Relaxed structures: Pd3Sn with Au on 3 of 15 Pd sites

The cell and atoms relaxed within their starting symmetry. The learned potential PET-MAD chose the sites of any additives.

The crystal (Au3Pd12Sn5), relaxed in r2SCAN:
{"group": "P-1", "cell": {"a": 5.681, "b": 7.002, "c": 9.073, "alpha": 73.61, "beta": 72.48, "gamma": 88.17}, "sites": [["Au", "1d", 0.5, 0, 0], ["Au", "2i", 0.3032, 0.1993, 0.3984], ["Pd", "1a", 0, 0, 0], ["Pd", "1g", 0, 0.5, 0.5], ["Pd", "2i", 0.1027, 0.4019, 0.7991], ["Pd", "2i", 0.1975, 0.8013, 0.5992], ["Pd", "2i", 0.2061, 0.295, 0.1023], ["Pd", "2i", 0.4002, 0.5987, 0.1995], ["Pd", "2i", 0.4022, 0.0988, 0.7015], ["Sn", "1h", 0.5, 0.5, 0.5], ["Sn", "2i", 0.0923, 0.8906, 0.2981], ["Sn", "2i", 0.2794, 0.6888, 0.9065]]}
